Relaxed point defects in Ca6SnO8 (Fm-3m)

Each is one defect in a periodic cell, named by the atoms that it adds and removes. Nearby atoms may have rearranged, and its site needn't be the most stable one. Unless it was free, the lattice is the bulk crystal's, which may come from another functional.

Nb in place of one Sn atom (Ca24NbO32Sn3, charge +1), loosely relaxed in r2SCAN:
60
Lattice="0 9.5212 0 -9.5212 0 0 0 0 9.5212" pbc="T T T"
O -0.003 2.042 -0.001
O -0.002 9.52 2.025
O -4.764 4.759 2.092
Ca -7.128 0.003 2.393
O -7.15 2.374 2.369
Ca -4.761 2.384 2.383
O -2.372 2.37 2.368
Ca 0 2.395 2.394
Ca -7.137 4.763 2.384
Ca -2.391 4.76 2.384
Ca -9.518 7.121 2.393
Ca -4.756 7.133 2.384
O -2.367 7.149 2.368
O -7.146 7.153 2.367
Ca -2.399 9.52 2.395
O -4.763 9.519 2.649
O -0.003 4.758 2.65
Sn -4.763 -0.001 4.756
O -4.762 2.099 4.757
Ca -7.137 2.386 4.76
Ca -2.388 2.384 4.757
O -0.002 2.65 4.759
O -7.423 4.76 4.758
O -2.102 4.758 4.757
Sn -0.001 4.76 4.757
O -0.003 6.87 4.757
Ca -7.14 7.135 4.757
Ca -2.389 7.133 4.756
O -4.764 7.421 4.759
O -6.872 9.52 4.757
O -2.653 9.519 4.759
O -0.003 4.759 6.864
O -4.763 9.52 6.863
Ca -7.129 0.001 7.124
Ca -2.397 0.002 7.124
O -7.153 2.37 7.148
Ca -4.765 2.386 7.131
O -2.375 2.372 7.146
Ca -0.002 2.392 7.125
Ca -7.138 4.758 7.132
Ca -2.388 4.762 7.132
Ca -9.519 7.124 7.124
O -7.148 7.149 7.146
Ca -4.759 7.133 7.132
O -2.37 7.151 7.147
O -4.762 4.76 7.418
O -0.003 9.519 7.475
Nb -9.52 0.01 9.51
O -2.033 -0.001 9.519
Ca -7.129 2.391 9.518
Ca -2.397 2.396 9.517
O -4.763 2.65 9.519
O -6.872 4.757 9.518
Sn -4.762 4.761 9.515
O -2.651 4.759 9.518
O -4.762 6.871 9.518
Ca -7.127 7.123 9.517
Ca -2.399 7.124 9.519
O -0.001 7.494 9.518
O -7.485 9.517 9.519

Nb in place of one Sn atom (Ca24NbO32Sn3, atomic moments summing to 0.9 μB), loosely relaxed in r2SCAN:
60
Lattice="0 9.5212 0 -9.5212 0 0 0 0 9.5212" pbc="T T T"
O -9.517 0.001 2.041
O -4.758 4.76 2.099
Ca -7.124 0.002 2.358
Ca -9.519 2.394 2.358
O -7.142 2.378 2.379
Ca -4.759 2.383 2.366
O -2.375 2.374 2.375
Ca -7.136 4.762 2.366
Ca -2.381 4.759 2.367
Ca -9.515 7.122 2.362
O -7.14 7.145 2.376
Ca -4.755 7.137 2.366
O -2.371 7.143 2.376
Ca -2.395 9.52 2.361
O -9.519 4.759 2.648
O -4.758 9.52 2.649
Sn -9.515 4.759 4.75
O -6.863 -0.001 4.753
O -4.757 2.101 4.753
Ca -7.139 2.378 4.758
Ca -2.375 2.378 4.755
O -9.518 2.651 4.753
O -7.413 4.76 4.754
O -2.097 4.76 4.753
O -9.52 6.866 4.754
Ca -7.141 7.142 4.756
Ca -2.377 7.141 4.757
O -4.759 7.417 4.753
Sn -4.756 9.52 4.751
O -2.649 9.52 4.754
O -4.757 -0.001 6.854
O -9.519 4.76 6.853
Ca -9.519 2.398 7.144
O -7.143 2.374 7.138
Ca -4.759 2.382 7.14
O -2.374 2.376 7.134
Ca -7.136 4.758 7.14
Ca -2.38 4.76 7.14
Ca -9.517 7.124 7.148
O -7.14 7.143 7.135
Ca -4.756 7.138 7.14
O -2.373 7.143 7.135
Ca -7.119 9.519 7.144
Ca -2.393 9.52 7.148
O -4.758 4.759 7.406
O 0.001 9.518 7.468
Nb -9.519 0 9.515
O -7.367 0 9.517
O -9.517 2.151 9.514
Ca -7.153 2.364 9.519
Ca -2.363 2.366 9.516
O -4.757 2.658 9.514
O -6.858 4.76 9.513
Sn -4.757 4.759 9.513
O -2.656 4.76 9.514
O -4.759 6.861 9.513
Ca -7.153 7.153 9.517
Ca -2.363 7.155 9.517
O -9.52 7.369 9.514
O -2.15 9.52 9.512

Nb in place of one Sn atom (Ca24NbO32Sn3, charge +1), loosely relaxed in HSE06:
60
Lattice="0 9.5212 0 -9.5212 0 0 0 0 9.5212" pbc="T T T"
O -0.002 9.52 2.012
O -4.762 4.76 2.091
Ca -7.125 0.001 2.396
Ca -2.4 0 2.397
O -7.151 2.372 2.367
Ca -4.762 2.385 2.383
O -2.372 2.371 2.367
Ca -0.001 2.398 2.396
Ca -7.137 4.761 2.383
Ca -2.388 4.76 2.383
Ca -4.761 7.134 2.383
Ca 0 7.121 2.396
O -7.151 7.151 2.367
O -2.371 7.15 2.367
O -0.002 4.76 2.653
O -4.762 9.52 2.653
Sn -4.762 0 4.757
O -4.762 2.095 4.757
Ca -7.136 2.385 4.757
Ca -2.388 2.385 4.757
O -0.002 2.657 4.757
O -7.427 4.76 4.757
O -2.096 4.76 4.757
Sn -0.001 4.76 4.757
O -0.002 6.864 4.757
Ca -7.138 7.134 4.757
Ca -2.388 7.135 4.757
O -4.762 7.426 4.757
O -6.865 9.52 4.757
O -2.658 9.52 4.757
O -0.002 4.76 6.86
O -4.762 9.52 6.86
Ca -7.124 0 7.12
Ca -2.4 0.001 7.12
O -7.151 2.371 7.146
Ca -4.761 2.385 7.132
O -2.372 2.371 7.146
Ca -0.001 2.397 7.119
Ca -7.137 4.761 7.132
Ca -2.387 4.761 7.132
Ca -4.761 7.134 7.132
Ca -0.001 7.122 7.12
O -7.151 7.15 7.146
O -2.372 7.151 7.147
O -4.762 4.76 7.423
O -0.002 9.519 7.501
Nb -0.001 0.001 9.517
O -0.002 2.017 9.519
Ca -7.124 2.397 9.517
Ca -2.4 2.398 9.517
O -4.762 2.657 9.518
O -6.865 4.76 9.518
Sn -4.762 4.76 9.517
O -2.658 4.76 9.519
O -4.762 6.864 9.519
Ca -7.125 7.122 9.517
Ca -2.401 7.121 9.517
O -0.002 7.504 9.518
O -7.505 9.519 9.519
O -2.017 9.519 9.519

Nb in place of one Sn atom (Ca24NbO32Sn3, atomic moments summing to 0.9 μB), relaxed in HSE06:
60
Lattice="0 9.5212 0 -9.5212 0 0 0 0 9.5212" pbc="T T T"
O -9.517 0 2.016
O -4.758 4.76 2.098
Ca -7.119 0 2.358
Ca -9.518 2.398 2.359
O -7.142 2.377 2.376
Ca -4.758 2.383 2.367
O -2.374 2.375 2.375
Ca -7.135 4.761 2.367
Ca -2.381 4.759 2.368
Ca -9.516 7.12 2.36
O -7.14 7.145 2.375
Ca -4.756 7.136 2.367
O -2.371 7.143 2.375
Ca -2.398 9.52 2.359
O -9.519 4.76 2.655
O -4.758 9.52 2.655
O -4.758 2.096 4.754
Ca -7.139 2.378 4.756
Ca -2.376 2.378 4.754
O -9.519 2.658 4.754
Sn -9.517 4.759 4.753
O -7.42 4.76 4.754
O -2.093 4.76 4.754
O -9.519 6.86 4.754
Ca -7.14 7.141 4.754
Ca -2.377 7.141 4.754
O -4.758 7.423 4.754
O -6.858 9.52 4.754
Sn -4.756 9.52 4.753
O -2.656 9.52 4.753
O -4.758 -0.001 6.852
O -9.519 4.76 6.852
Ca -2.397 -0.001 7.148
Ca -9.518 2.4 7.147
O -7.142 2.375 7.135
Ca -4.758 2.383 7.139
O -2.373 2.376 7.133
Ca -7.135 4.759 7.139
Ca -2.381 4.76 7.14
Ca -9.517 7.121 7.148
O -7.141 7.144 7.134
Ca -4.757 7.137 7.139
O -2.373 7.144 7.134
Ca -7.118 9.52 7.146
O -4.758 4.76 7.411
O -9.519 9.519 7.492
Nb -9.518 -0.001 9.515
O -7.385 -0.001 9.514
O -9.518 2.132 9.514
Ca -7.151 2.366 9.516
Ca -2.364 2.366 9.515
O -4.757 2.664 9.514
O -6.852 4.76 9.514
Sn -4.757 4.759 9.515
O -2.662 4.76 9.514
O -4.758 6.854 9.514
Ca -7.152 7.153 9.515
Ca -2.364 7.154 9.515
O -9.519 7.387 9.513
O -2.13 9.52 9.513

Bi in place of one Ca atom (BiCa23O32Sn4, charge +3), loosely relaxed in r2SCAN:
60
Lattice="0 9.5212 0 -9.5212 0 0 0 0 9.5212" pbc="T T T"
O -7.467 0.039 0.035
O -2.054 0.037 0.034
O -4.761 2.648 0.034
O -6.86 4.749 0.007
O -2.662 4.747 0.008
O -4.762 6.87 0.011
O -0.001 7.447 0.054
O 0.001 2.196 0.217
O -4.76 4.724 2.106
O 0 0.223 2.195
O -7.353 2.382 2.377
Ca -4.759 2.382 2.377
O -2.167 2.379 2.378
Bi -0.001 2.379 2.372
Ca -7.09 4.808 2.366
Ca -2.43 4.804 2.368
Ca -9.52 7.141 2.375
O -7.167 7.142 2.377
Ca -4.76 7.142 2.377
O -2.353 7.14 2.377
Ca -7.092 9.476 2.385
Ca -2.429 9.475 2.385
O -4.76 0.039 2.644
O -9.519 4.538 2.563
O 0.001 2.57 4.529
O -6.861 0.013 4.745
O -2.664 0.014 4.745
O -4.76 2.113 4.719
O -7.468 4.724 4.716
O -2.053 4.726 4.718
O 0 6.837 4.696
O -4.761 7.412 4.743
Ca -7.092 2.373 4.803
Ca -2.427 2.375 4.802
Sn 0 4.785 4.779
Ca -7.13 7.145 4.769
Ca -2.392 7.146 4.77
Sn -4.762 9.504 4.769
O 0 4.701 6.83
O -4.761 0.016 6.859
O -7.167 2.38 7.138
Ca -4.761 2.381 7.137
O -2.354 2.382 7.138
Ca 0 2.38 7.136
Ca -7.129 4.772 7.138
Ca -2.391 4.774 7.139
Ca -9.52 7.14 7.136
O -7.159 7.141 7.137
Ca -4.76 7.142 7.137
O -2.361 7.142 7.138
Ca -7.129 9.509 7.135
Ca -2.392 9.51 7.134
O 0 0.059 7.449
O -4.76 4.746 7.413
Ca -7.093 2.39 9.473
Ca -2.429 2.387 9.474
Sn -4.761 4.778 9.502
Ca -7.13 7.14 9.506
Ca -2.393 7.138 9.506
Sn 0 9.501 9.502

Bi in place of one Ca atom (BiCa47O64Sn8, charge +1), relaxed in r2SCAN:
120
Lattice="-9.5212 0 9.5212 0 9.5212 9.5212 -9.5212 9.5212 0" pbc="T T T"
Sn -4.76 4.759 0.001
O -4.76 4.758 2.109
O -9.522 9.529 2.102
O -2.388 2.38 2.38
Bi -0.001 2.381 2.38
Ca -2.413 4.787 2.382
O -7.142 7.145 2.377
Ca -4.761 7.141 2.38
Sn -4.76 0.002 4.759
O -4.76 2.109 4.757
Ca -2.413 2.383 4.786
Sn -9.521 4.761 4.76
O -7.418 4.762 4.762
O -2.091 4.753 4.752
Sn -0.001 4.792 4.792
O -9.522 6.866 4.758
Ca -11.901 7.14 4.765
Ca -7.142 7.141 4.765
Ca -2.387 7.148 4.761
O -4.76 7.42 4.758
O -12.174 9.531 4.75
O -6.869 9.532 4.75
Sn -4.762 9.523 4.759
O -9.522 12.179 4.753
O -9.522 4.758 6.865
O -14.283 9.524 6.862
O -4.76 9.524 6.862
O -9.522 14.277 6.871
O -7.142 2.378 7.145
Ca -4.761 2.381 7.141
Ca -11.901 4.765 7.14
Ca -7.142 4.765 7.14
Ca -2.386 4.761 7.148
Ca -14.279 7.141 7.141
O -11.903 7.141 7.141
Ca -9.521 7.141 7.141
O -7.139 7.141 7.141
Ca -4.764 7.141 7.14
O -2.376 7.141 7.141
Ca 0 7.141 7.141
Ca -11.901 9.517 7.141
Ca -7.142 9.517 7.141
Ca -2.386 9.521 7.134
O -11.901 11.904 7.136
O -7.142 11.904 7.136
Ca -4.761 11.902 7.14
Ca -7.135 14.282 7.147
Ca -9.521 11.894 7.16
O -4.76 4.759 7.419
O -9.521 9.524 7.415
O -9.521 2.102 9.528
O -12.174 4.751 9.531
O -6.869 4.751 9.531
Sn -4.762 4.76 9.522
O -14.283 6.862 9.523
O -4.76 6.862 9.523
Ca -11.901 7.142 9.517
Ca -7.142 7.142 9.516
Ca -2.386 7.134 9.52
O -9.521 7.416 9.523
O -16.952 9.529 9.529
O -11.625 9.52 9.519
Sn -9.521 9.521 9.52
O -7.417 9.519 9.519
O -2.09 9.53 9.529
Sn 0 9.489 9.489
O -9.522 11.627 9.518
Ca -16.629 11.9 9.494
Ca -11.9 11.9 9.522
Ca -7.143 11.9 9.523
Ca -2.413 11.9 9.494
O -14.283 12.173 9.524
O -4.76 12.173 9.524
O -12.18 14.283 9.519
O -6.863 14.283 9.52
Ca -7.135 16.655 9.52
O -9.521 16.931 9.526
O -9.521 9.519 11.626
O -14.284 14.279 11.63
O -11.9 7.137 11.904
O -7.142 7.137 11.904
Ca -4.761 7.141 11.901
Ca -9.521 7.161 11.893
Ca -16.63 9.495 11.899
Ca -11.9 9.523 11.899
Ca -7.143 9.523 11.899
Ca -2.413 9.495 11.9
O -16.654 11.902 11.901
Ca -14.255 11.902 11.901
O -11.902 11.902 11.901
Ca -9.521 11.902 11.901
O -7.14 11.901 11.901
Ca -4.788 11.902 11.901
Ca -16.63 14.309 11.903
Ca -11.9 14.281 11.903
Ca -7.144 14.28 11.903
Ca -9.521 16.643 11.909
O -11.901 16.667 11.899
O -9.521 4.754 12.179
O -14.283 9.524 12.172
O -4.759 9.524 12.172
O -9.522 14.285 12.176
O -9.522 6.872 14.276
Ca -7.135 7.148 14.282
O -12.18 9.52 14.283
O -6.863 9.52 14.283
O -14.284 11.63 14.278
Ca -16.63 11.904 14.308
Ca -11.9 11.904 14.28
Ca -7.143 11.904 14.28
O -9.521 12.177 14.284
O -16.953 14.274 14.273
O -11.625 14.284 14.283
O -14.283 16.941 14.279
Ca -9.522 11.91 16.642
Ca -7.135 9.521 16.655
O -11.9 11.899 16.666
O -16.667 16.662 16.662
O -9.521 9.527 16.93
O -14.283 14.28 16.941

Bi in place of one Ca atom (BiCa47O64Sn8, charge +2, atomic moments summing to 0.9 μB), relaxed in r2SCAN:
120
Lattice="-9.5212 0 9.5212 0 9.5212 9.5212 -9.5212 9.5212 0" pbc="T T T"
O -4.759 4.75 2.11
O -9.521 9.616 2.145
O -2.295 2.381 2.38
Bi 0 2.38 2.38
Ca -7.146 4.76 2.384
Ca -2.429 4.8 2.374
Ca -4.761 7.141 2.38
O -7.148 7.151 2.377
Ca -7.093 9.482 2.387
O -2.075 4.739 4.74
O -9.521 12.137 4.665
O -4.759 2.11 4.75
Ca -7.145 2.384 4.76
Ca -2.429 2.374 4.8
Sn -9.522 4.764 4.765
O -7.419 4.76 4.761
Sn -0.001 4.784 4.784
O -9.522 6.87 4.759
Ca -11.905 7.135 4.77
Ca -7.138 7.135 4.77
O -4.756 7.418 4.756
O -12.181 9.531 4.751
O -6.862 9.531 4.751
Sn -4.755 9.519 4.763
Ca -7.093 11.895 4.8
O -9.522 4.759 6.87
O -14.287 9.526 6.864
O -4.756 9.526 6.864
O -9.522 14.251 6.851
Ca -4.761 2.38 7.141
Ca -11.905 4.77 7.135
Ca -7.138 4.769 7.135
Ca -14.281 7.141 7.141
O -11.907 7.141 7.141
Ca -9.521 7.141 7.141
O -7.136 7.141 7.141
Ca -4.762 7.141 7.141
O -2.364 7.141 7.141
Ca 0 7.141 7.141
Ca -11.905 9.512 7.146
Ca -7.138 9.512 7.147
O -11.895 11.904 7.131
O -7.148 11.904 7.131
Ca -4.761 11.901 7.141
O -7.148 2.377 7.151
Ca -9.522 11.879 7.176
Ca -11.909 14.281 7.152
Ca -7.134 14.281 7.152
O -4.756 4.755 7.418
O -9.521 9.523 7.412
O -12.181 4.751 9.531
O -6.862 4.751 9.531
Sn -4.755 4.762 9.519
O -14.287 6.864 9.527
O -4.756 6.864 9.526
Ca -11.905 7.147 9.512
Ca -7.138 7.146 9.512
O -9.521 7.412 9.523
O -16.968 9.542 9.543
O -11.624 9.521 9.521
Sn -9.521 9.517 9.518
O -7.419 9.521 9.521
O -2.075 9.543 9.543
Sn 0 9.498 9.499
O -9.521 11.626 9.517
Ca -16.614 11.908 9.482
Ca -11.898 11.897 9.522
Ca -7.145 11.897 9.522
Ca -2.428 11.908 9.482
O -14.285 12.172 9.532
O -4.758 12.172 9.532
O -12.176 14.28 9.523
O -6.868 14.281 9.523
Sn -4.767 14.284 9.519
Ca -11.909 16.651 9.522
Ca -7.134 16.651 9.522
O -9.522 2.145 9.617
O -9.521 16.952 9.552
O -9.522 9.517 11.626
O -14.285 14.271 11.631
O -11.895 7.131 11.905
O -7.148 7.131 11.905
Ca -4.761 7.141 11.902
Ca -9.521 7.176 11.879
Ca -11.897 9.522 11.898
Ca -7.145 9.522 11.897
Ca -2.428 9.482 11.908
O -16.748 11.901 11.902
Ca -14.239 11.901 11.901
O -11.907 11.901 11.902
Ca -9.521 11.901 11.902
O -7.136 11.901 11.901
Ca -4.804 11.901 11.902
Ca -16.615 14.321 11.896
Ca -11.898 14.281 11.906
Ca -9.521 16.627 11.924
O -11.895 16.672 11.899
O -9.522 4.665 12.137
O -14.284 9.532 12.172
O -4.758 9.532 12.172
O -9.521 14.286 12.177
O -9.522 6.851 14.251
Ca -11.909 7.152 14.281
Ca -7.134 7.152 14.281
O -12.176 9.522 14.281
O -6.868 9.523 14.281
Sn -4.767 9.519 14.284
O -14.285 11.631 14.271
Ca -11.898 11.906 14.281
O -9.522 12.177 14.286
O -16.969 14.26 14.26
O -11.624 14.282 14.282
O -14.286 16.939 14.277
Ca -9.521 11.924 16.627
Ca -11.909 9.522 16.651
Ca -7.134 9.522 16.651
O -11.895 11.899 16.672
O -16.679 16.662 16.662
O -14.287 14.277 16.939
O -9.521 9.552 16.952

Bi in place of one Ca atom (BiCa23O32Sn4, charge +3), loosely relaxed in HSE06:
60
Lattice="0 9.5212 0 -9.5212 0 0 0 0 9.5212" pbc="T T T"
O -7.479 0.044 0.041
O -2.043 0.045 0.041
O -4.761 2.646 0.038
O -6.852 4.751 0.006
O -2.668 4.751 0.006
O -4.76 6.853 0.011
O 0.001 7.462 0.063
O 0 2.201 0.23
O -4.76 4.719 2.109
O 0 0.233 2.196
O -7.365 2.382 2.376
Ca -4.761 2.381 2.376
O -2.156 2.382 2.377
Bi 0.001 2.378 2.375
Ca -7.088 4.81 2.362
Ca -2.433 4.812 2.362
O -7.173 7.142 2.376
Ca -4.761 7.141 2.376
O -2.349 7.142 2.377
Ca 0 7.139 2.377
Ca -7.088 9.474 2.39
Ca -2.433 9.474 2.391
O -4.76 0.043 2.644
O 0 4.524 2.559
O -0.001 2.564 4.52
O -6.851 0.01 4.747
O -2.668 0.01 4.747
O -4.761 2.116 4.714
O -7.478 4.717 4.712
O -2.043 4.716 4.712
O 0.001 6.824 4.691
O -4.76 7.431 4.741
Ca -7.088 2.367 4.805
Ca -2.433 2.366 4.806
Sn 0 4.776 4.77
Ca -7.125 7.144 4.768
Ca -2.395 7.143 4.768
Sn -4.76 9.518 4.763
O -4.76 0.016 6.85
O 0 4.695 6.817
O -7.172 2.382 7.137
Ca -4.76 2.38 7.137
O -2.348 2.381 7.137
Ca 0 2.381 7.137
Ca -7.125 4.773 7.139
Ca -2.396 4.772 7.14
O -7.165 7.142 7.137
Ca -4.761 7.141 7.136
O -2.357 7.141 7.137
Ca 0 7.142 7.138
Ca -7.125 9.511 7.134
Ca -2.396 9.51 7.135
O -4.76 4.746 7.425
O 0 0.068 7.457
Ca -7.088 2.395 9.469
Ca -2.433 2.395 9.468
Sn -4.76 4.766 9.511
Ca -7.125 7.139 9.506
Ca -2.395 7.139 9.507
Sn 0 9.51 9.506

Bi in place of one Ca atom (BiCa23O32Sn4, charge +2, atomic moments summing to 0.9 μB), loosely relaxed in HSE06:
60
Lattice="0 9.5212 0 -9.5212 0 0 0 0 9.5212" pbc="T T T"
O -7.443 0.025 0.021
O -2.053 0.025 0.02
O -4.749 2.651 0.018
O -6.846 4.752 0.005
O -2.651 4.752 0.006
O -4.749 6.858 0.005
O -9.51 7.436 0.032
O -9.509 2.147 0.114
O -9.509 0.118 2.143
O -4.749 4.739 2.108
Bi -9.51 2.383 2.378
O -7.23 2.381 2.376
Ca -4.749 2.381 2.376
O -2.268 2.38 2.377
Ca -7.082 4.801 2.373
Ca -2.415 4.8 2.373
Ca -9.509 7.142 2.376
O -7.145 7.142 2.377
Ca -4.749 7.142 2.376
O -2.353 7.141 2.376
Ca -7.082 9.482 2.38
Ca -2.416 9.481 2.38
O -4.749 0.024 2.646
O -9.509 4.646 2.607
O -9.509 2.613 4.64
O -6.847 0.011 4.747
O -2.652 0.01 4.748
O -4.749 2.111 4.734
O -7.442 4.738 4.733
O -2.053 4.737 4.733
O -9.509 6.846 4.72
O -4.749 7.424 4.747
Ca -7.082 2.378 4.796
Ca -2.415 2.378 4.797
Sn -9.508 4.782 4.776
Ca -7.118 7.146 4.766
Ca -2.38 7.145 4.765
Sn -4.75 9.517 4.76
O -9.51 4.725 6.84
O -4.749 0.01 6.852
Ca -9.51 2.381 7.137
O -7.146 2.381 7.137
Ca -4.75 2.381 7.137
O -2.353 2.382 7.137
Ca -7.118 4.769 7.141
Ca -2.379 4.77 7.141
Ca -9.509 7.142 7.137
O -7.142 7.141 7.138
Ca -4.749 7.142 7.137
O -2.356 7.142 7.137
Ca -7.118 9.513 7.133
Ca -2.379 9.514 7.134
O -9.509 0.038 7.432
O -4.749 4.752 7.422
Ca -7.081 2.384 9.477
Ca -2.416 2.384 9.478
Sn -4.748 4.766 9.515
Ca -7.118 7.138 9.51
Ca -2.379 7.139 9.509
Sn -9.508 9.499 9.496

Bi in place of one Ca atom (BiCa23O32Sn4, charge +1), loosely relaxed in HSE06:
60
Lattice="0 9.5212 0 -9.5212 0 0 0 0 9.5212" pbc="T T T"
O -7.426 0.008 0.005
O -2.072 0.007 0.004
O -9.51 2.109 0.015
O -4.748 2.658 0.001
O -6.847 4.753 0.004
O -2.648 4.753 0.004
O -4.749 6.859 0.001
O -9.511 7.422 0.004
O -9.51 0.019 2.105
O -4.749 4.756 2.097
Bi -9.508 2.379 2.375
O -7.13 2.381 2.376
Ca -4.749 2.381 2.376
O -2.363 2.381 2.377
Ca -7.096 4.789 2.38
Ca -2.403 4.789 2.381
Ca -9.509 7.142 2.378
O -7.13 7.141 2.375
Ca -4.748 7.141 2.377
O -2.366 7.14 2.376
Ca -7.095 9.494 2.374
Ca -2.404 9.493 2.372
O -9.51 4.744 2.649
O -4.749 0.006 2.652
O -2.649 0.007 4.75
O -9.509 2.656 4.738
O -7.426 4.753 4.749
O -2.072 4.753 4.749
O -6.848 0.008 4.751
O -4.749 2.105 4.752
Ca -7.095 2.385 4.784
Ca -2.403 2.384 4.786
Sn -9.509 4.788 4.783
O -9.51 6.864 4.75
Ca -7.124 7.146 4.761
Ca -2.375 7.145 4.761
O -4.748 7.425 4.754
Sn -4.748 9.52 4.756
O -4.749 0.003 6.852
O -9.51 4.753 6.859
Ca -9.51 2.38 7.137
O -7.131 2.381 7.136
Ca -4.749 2.379 7.137
O -2.367 2.384 7.138
Ca -7.123 4.767 7.143
Ca -2.375 4.769 7.143
Ca -9.508 7.14 7.138
O -7.132 7.142 7.136
Ca -4.748 7.14 7.138
O -2.364 7.144 7.136
Ca -7.124 9.517 7.133
Ca -2.375 9.52 7.133
O -9.511 0.007 7.417
O -4.749 4.756 7.418
Ca -7.096 2.376 9.488
Ca -2.403 2.375 9.489
Sn -4.747 4.765 9.512
Ca -7.123 7.136 9.511
Ca -2.376 7.136 9.511
Sn -9.51 9.498 9.493

P in place of one Sn atom (Ca24O32PSn3, charge -1), loosely relaxed in r2SCAN:
60
Lattice="0 9.5212 0 -9.5212 0 0 0 0 9.5212" pbc="T T T"
O -2.591 0.035 0.031
Ca -2.43 2.293 0.01
Ca -7.084 2.438 0.011
O -4.772 2.678 0.025
O -2.661 4.742 0.024
O -6.844 4.751 0.024
Sn -4.738 4.785 0.013
O -9.488 6.931 0.032
O -4.78 6.862 0.024
Ca -7.229 7.093 0.011
Ca -2.297 7.225 0.007
O -7.622 0.083 0.086
O -9.439 1.901 0.086
P -9.297 0.226 0.23
O -9.437 0.086 1.904
O -4.749 4.773 2.135
Ca -2.433 0.012 2.29
Ca -9.511 7.091 2.291
Ca -7.084 0.012 2.438
Ca -9.511 2.44 2.438
O -7.129 2.394 2.393
Ca -4.733 2.403 2.401
O -2.344 2.397 2.396
Ca -7.12 4.791 2.401
Ca -2.362 4.789 2.377
O -7.125 7.179 2.397
Ca -4.734 7.161 2.377
O -2.355 7.168 2.403
O -4.772 0.024 2.678
O -9.497 4.751 2.678
O -6.844 0.025 4.75
O -2.662 0.025 4.74
O -9.497 6.86 4.741
Sn -4.738 0.013 4.785
O -4.75 2.137 4.771
Ca -7.12 2.402 4.79
Ca -2.362 2.378 4.787
O -9.498 2.678 4.75
Sn -9.509 4.784 4.784
O -7.385 4.772 4.773
O -2.093 4.771 4.77
Ca -7.144 7.16 4.788
Ca -2.336 7.187 4.785
O -4.751 7.429 4.77
O -9.49 0.031 6.928
O -4.781 0.025 6.861
O -9.498 4.741 6.86
Ca -7.231 0.01 7.091
Ca -9.512 2.29 7.092
Ca -2.298 0.007 7.223
O -7.126 2.396 7.179
Ca -4.734 2.377 7.161
O -2.356 2.403 7.165
Ca -7.144 4.788 7.16
Ca -2.336 4.784 7.185
O -2.372 7.15 7.15
Ca -9.515 7.223 7.224
O -7.119 7.166 7.166
Ca -4.738 7.186 7.185
O -4.751 4.77 7.432

P in place of one Sn atom (Ca48O64PSn7, charge +1), relaxed in r2SCAN:
120
Lattice="-9.5212 0 9.5212 0 9.5212 9.5212 -9.5212 9.5212 0" pbc="T T T"
P 0 0 0
Ca -2.361 2.361 0
Sn -4.76 4.761 0
Ca -7.159 7.16 0
O -9.521 9.521 1.772
O -4.76 4.761 2.101
Ca -2.361 0 2.361
Ca -4.762 2.381 2.381
O -2.366 2.366 2.366
Ca 0 2.362 2.361
Ca -7.14 4.759 2.381
Ca -2.381 4.763 2.381
Ca -4.759 7.14 2.381
Ca -9.521 7.16 2.361
O -7.155 7.155 2.366
Ca -7.16 9.521 2.362
O -9.521 6.877 4.748
O -12.165 9.521 4.748
O -6.877 9.522 4.747
O -9.521 12.166 4.747
Sn -4.76 0 4.761
O -4.761 2.101 4.761
Ca -7.14 2.381 4.759
Ca -2.381 2.382 4.763
Sn -9.521 4.761 4.761
O -7.42 4.76 4.761
O -2.101 4.761 4.761
Sn 0 4.761 4.761
Ca -11.902 7.14 4.763
Ca -7.14 7.14 4.763
Ca -2.381 7.14 4.759
O -4.76 7.42 4.76
Sn -4.76 9.521 4.761
Ca -7.14 11.903 4.762
O -9.521 4.748 6.877
O -14.295 9.521 6.877
O -4.747 9.521 6.877
O -9.521 14.295 6.877
Ca -4.758 2.381 7.14
Ca -11.902 4.763 7.14
Ca -7.14 4.763 7.14
Ca -2.381 4.759 7.14
Ca -14.28 7.14 7.14
O -11.902 7.14 7.14
Ca -9.521 7.141 7.141
O -7.14 7.14 7.14
Ca -4.762 7.14 7.14
Ca -11.901 9.521 7.141
Ca -7.141 9.522 7.141
O -11.902 11.903 7.14
Ca -9.521 11.901 7.141
O -7.14 11.903 7.14
Ca -4.762 11.903 7.14
Ca -7.14 14.28 7.14
Ca -7.159 0 7.16
Ca -9.521 2.362 7.16
O -7.155 2.366 7.155
O -2.366 7.155 7.155
Ca 0 7.16 7.16
Ca -2.362 9.521 7.16
O -4.76 4.76 7.42
O -9.521 9.521 7.416
O -9.521 1.773 9.521
Ca -7.16 2.362 9.521
O -12.165 4.747 9.521
O -6.877 4.748 9.522
Sn -4.76 4.761 9.521
O -14.295 6.877 9.521
O -4.747 6.877 9.521
Ca -11.901 7.141 9.521
Ca -7.141 7.141 9.521
Ca -2.361 7.16 9.521
O -9.521 7.415 9.521
O -17.269 9.521 9.521
O -11.627 9.521 9.522
Sn -9.521 9.521 9.521
O -7.415 9.521 9.521
O -1.773 9.521 9.521
O -9.521 11.627 9.521
Ca -11.901 11.901 9.521
Ca -7.141 11.902 9.521
O -14.295 12.165 9.521
O -4.747 12.166 9.521
O -12.165 14.295 9.521
O -6.877 14.295 9.521
O -9.521 17.269 9.521
O -9.521 9.521 11.627
O -14.282 14.282 11.622
Ca -7.14 4.762 11.903
O -11.902 7.14 11.902
Ca -9.521 7.141 11.902
O -7.14 7.14 11.903
Ca -4.762 7.14 11.903
Ca -11.901 9.521 11.902
Ca -7.141 9.521 11.902
O -16.676 11.887 11.887
Ca -14.28 11.903 11.903
O -11.902 11.903 11.903
Ca -9.521 11.902 11.902
O -7.14 11.902 11.902
Ca -11.902 14.28 11.903
O -11.887 16.677 11.887
O -9.521 4.748 12.166
O -14.295 9.521 12.166
O -4.747 9.521 12.166
O -9.521 14.295 12.166
O -9.521 6.877 14.295
Ca -7.14 7.14 14.28
O -12.165 9.521 14.295
O -6.877 9.521 14.295
O -14.282 11.623 14.282
Ca -11.902 11.903 14.28
O -9.521 12.166 14.295
O -16.941 14.282 14.282
O -11.622 14.282 14.282
O -14.281 16.941 14.282
O -11.887 11.887 16.677
O -16.676 16.677 16.677
O -14.281 14.282 16.941
O -9.521 9.521 17.27
